Relaxed structures from a DFT study of the reaction O-H* + O-Si(nPr)(OMe)2* → (O)2Si(nPr)(OMe)* + MeOH (later ligand exchange; following O-H* + Si(nPr)(OMe)3 → O-Si(nPr)(OMe)2* + MeOH; the grafted Si is bonded to one O of the surface) on amorphous SiO2 with 4.1 OH per nm²

They can include metastable forms and reference structures, such as a clean host or a free molecule. Learned potentials proposed many of the starting structures, and made any amorphous part.

A slab (C4H20O61Si30), relaxed in r2SCAN+rVV10 with the first 34 atoms held:
115
Lattice="12.0481 0 0 -0.1842 12.0409 0 0 0 27.5" pbc="T T F"
H 6.495 8.504 6
H 1.397 2.37 6.221
H 5.891 4.253 6.189
H 11.44 11.547 6.236
O 0.269 11.59 6.618
O 0.771 2.226 6.933
O 8.161 3.645 7.092
H 10.634 4.226 7.212
Si 6.606 3.958 7.436
Si 6.571 8.685 7.449
Si 0.771 0.764 7.654
O 7.192 10.182 7.744
H 2.94 4.14 7.884
Si 9.444 3.98 8.027
O 5.941 2.668 8.148
O 7.549 7.546 8.092
O 5.076 8.57 8.086
O 2.237 0.405 8.21
O 6.488 5.182 8.481
O 9.145 0.083 8.704
O 11.695 0.874 8.784
O 9.067 5.368 8.81
O 3.884 10.753 8.875
O 9.703 2.679 8.951
Si 7.654 6.183 8.968
Si 7.948 10.878 9
Si 3.326 0.06 9.346
Si 10.2 1.178 9.301
Si 4.285 9.267 9.312
O 8.806 9.659 9.647
O 2.968 8.441 9.835
O 6.863 11.426 10.101
O 5.329 9.28 10.562
O 2.308 11.819 10.685
Si 3.013 4.299 9.329
O 3.015 5.895 9.456
O 4.469 1.164 9.658
Si 5.36 2.515 9.664
O 4.382 3.748 9.987
O 1.805 3.602 10.154
O 7.321 6.415 10.537
Si 2.851 7.02 10.572
O 6.528 2.618 10.795
O 10.347 1.1 10.901
Si 9.194 9.477 11.219
O 1.408 6.786 11.278
O 11.729 3.286 11.542
O 10.671 10.013 11.523
O 4.135 7.029 11.577
O 9.034 3.193 11.742
Si 1.297 3.319 11.669
O 8.997 7.96 11.714
Si 7.105 11.493 11.704
Si 10.445 2.379 11.901
Si 4.961 8.401 11.912
O 7.958 0.866 12.045
Si 7.609 2.441 11.989
Si 7.657 7.078 11.965
Si 2.009 0.289 12.14
O 8.171 10.36 12.105
O 1.952 1.923 12.211
O 0.329 11.804 12.376
O 6.405 7.984 12.5
O 1.693 4.579 12.646
O 5.863 11.316 12.723
Si 1.183 6.128 12.75
O 3.971 9.259 12.85
Si 11.415 10.605 12.831
O 7.949 6.033 13.165
O 2.768 11.628 13.262
O 10.687 1.861 13.397
O 11.719 6.149 13.355
O 0.224 9.346 13.376
O 7.121 2.786 13.492
O 1.961 7.196 13.711
O 10.361 11.264 13.901
Si 3.374 10.285 13.954
Si 1.175 8.478 14.368
Si 5.958 11.274 14.373
Si 10.297 0.74 14.492
H 8.023 10.408 14.52
Si 8.301 6.431 14.708
O 9.714 7.25 14.696
Si 7.351 1.882 14.846
Si 11.206 6.64 14.832
O 6.225 0.733 14.926
O 8.742 1.023 14.854
O 2.292 9.511 14.885
O 7.136 10.263 14.869
O 4.579 10.678 14.938
H 7.024 8.224 15.206
O 7.158 7.292 15.437
O 0.156 7.785 15.427
O 8.568 5.08 15.593
O 11.247 0.89 15.787
O 11.154 5.384 15.852
H 7.423 3.751 15.974
O 7.148 2.833 16.124
H 11.179 1.768 16.19
Si 9.834 4.85 16.654
O 10.08 3.261 16.92
H 7.348 5.989 17.944
H 8.551 2.357 18.001
H 9.685 6.87 17.951
H 10.156 1.605 18.122
C 9.619 2.551 18.082
C 9.485 5.816 18.188
C 8.051 5.687 18.725
H 9.833 3.12 18.989
H 7.825 4.64 18.952
H 10.214 5.553 18.964
H 8.003 7.592 19.75
C 7.825 6.537 19.968
H 6.802 6.439 20.337
H 8.503 6.245 20.773

A slab (C4H20O61Si30), relaxed in r2SCAN+rVV10 with the first 34 atoms held:
115
Lattice="12.0481 0 0 -0.1842 12.0409 0 0 0 27.5" pbc="T T F"
H 6.495 8.504 6
H 1.397 2.37 6.221
H 5.891 4.253 6.189
H 11.44 11.547 6.236
O 0.269 11.59 6.618
O 0.771 2.226 6.933
O 8.161 3.645 7.092
H 10.634 4.226 7.212
Si 6.606 3.958 7.436
Si 6.571 8.685 7.449
Si 0.771 0.764 7.654
O 7.192 10.182 7.744
H 2.94 4.14 7.884
Si 9.444 3.98 8.027
O 5.941 2.668 8.148
O 7.549 7.546 8.092
O 5.076 8.57 8.086
O 2.237 0.405 8.21
O 6.488 5.182 8.481
O 9.145 0.083 8.704
O 11.695 0.874 8.784
O 9.067 5.368 8.81
O 3.884 10.753 8.875
O 9.703 2.679 8.951
Si 7.654 6.183 8.968
Si 7.948 10.878 9
Si 3.326 0.06 9.346
Si 10.2 1.178 9.301
Si 4.285 9.267 9.312
O 8.806 9.659 9.647
O 2.968 8.441 9.835
O 6.863 11.426 10.101
O 5.329 9.28 10.562
O 2.308 11.819 10.685
Si 3.014 4.299 9.329
O 3.015 5.895 9.457
O 4.47 1.164 9.658
Si 5.36 2.515 9.664
O 4.382 3.748 9.987
O 1.805 3.602 10.155
O 7.322 6.414 10.538
Si 2.851 7.02 10.572
O 6.529 2.618 10.795
O 10.347 1.099 10.902
Si 9.196 9.475 11.218
O 1.408 6.786 11.278
O 11.728 3.285 11.542
O 10.674 10.01 11.517
O 4.135 7.029 11.577
O 9.036 3.192 11.746
Si 1.297 3.319 11.67
O 8.998 7.96 11.714
Si 7.107 11.493 11.704
Si 10.446 2.377 11.903
Si 4.961 8.401 11.912
O 7.96 0.865 12.046
Si 7.61 2.44 11.99
Si 7.657 7.077 11.966
Si 2.01 0.289 12.14
O 8.173 10.36 12.105
O 1.952 1.923 12.212
O 0.33 11.802 12.376
O 6.406 7.985 12.499
O 1.69 4.579 12.648
O 5.864 11.314 12.721
Si 1.181 6.129 12.75
Si 11.416 10.601 12.827
O 3.972 9.26 12.85
O 7.948 6.035 13.169
O 2.769 11.629 13.263
O 10.691 1.856 13.398
O 11.717 6.154 13.353
O 0.226 9.343 13.373
O 7.121 2.785 13.494
O 1.961 7.194 13.712
O 10.357 11.258 13.893
Si 3.375 10.286 13.954
Si 1.175 8.478 14.367
Si 5.959 11.273 14.372
Si 10.3 0.732 14.49
H 8.019 10.392 14.49
Si 8.294 6.442 14.712
O 9.711 7.257 14.695
Si 7.355 1.881 14.846
Si 11.202 6.645 14.83
O 6.229 0.731 14.928
O 8.747 1.022 14.854
O 2.291 9.512 14.885
O 7.139 10.262 14.863
O 4.58 10.677 14.937
H 7.023 8.241 15.202
O 7.152 7.309 15.432
O 0.155 7.787 15.426
O 8.556 5.094 15.604
O 11.251 0.865 15.785
O 11.148 5.388 15.848
H 7.413 3.751 15.974
O 7.161 2.828 16.128
H 11.197 1.739 16.199
Si 9.831 4.842 16.646
O 10.092 3.253 16.89
H 9.075 1.606 17.585
H 9.32 6.814 17.932
C 9.561 2.493 17.985
C 9.526 5.771 18.209
H 10.385 2.201 18.638
H 8.827 3.063 18.555
H 8.599 5.415 18.674
H 11.589 6.115 18.741
C 10.685 5.716 19.212
H 10.909 4.674 19.463
H 10.182 7.542 20.265
C 10.385 6.492 20.488
H 9.506 6.085 20.994
H 11.223 6.454 21.185
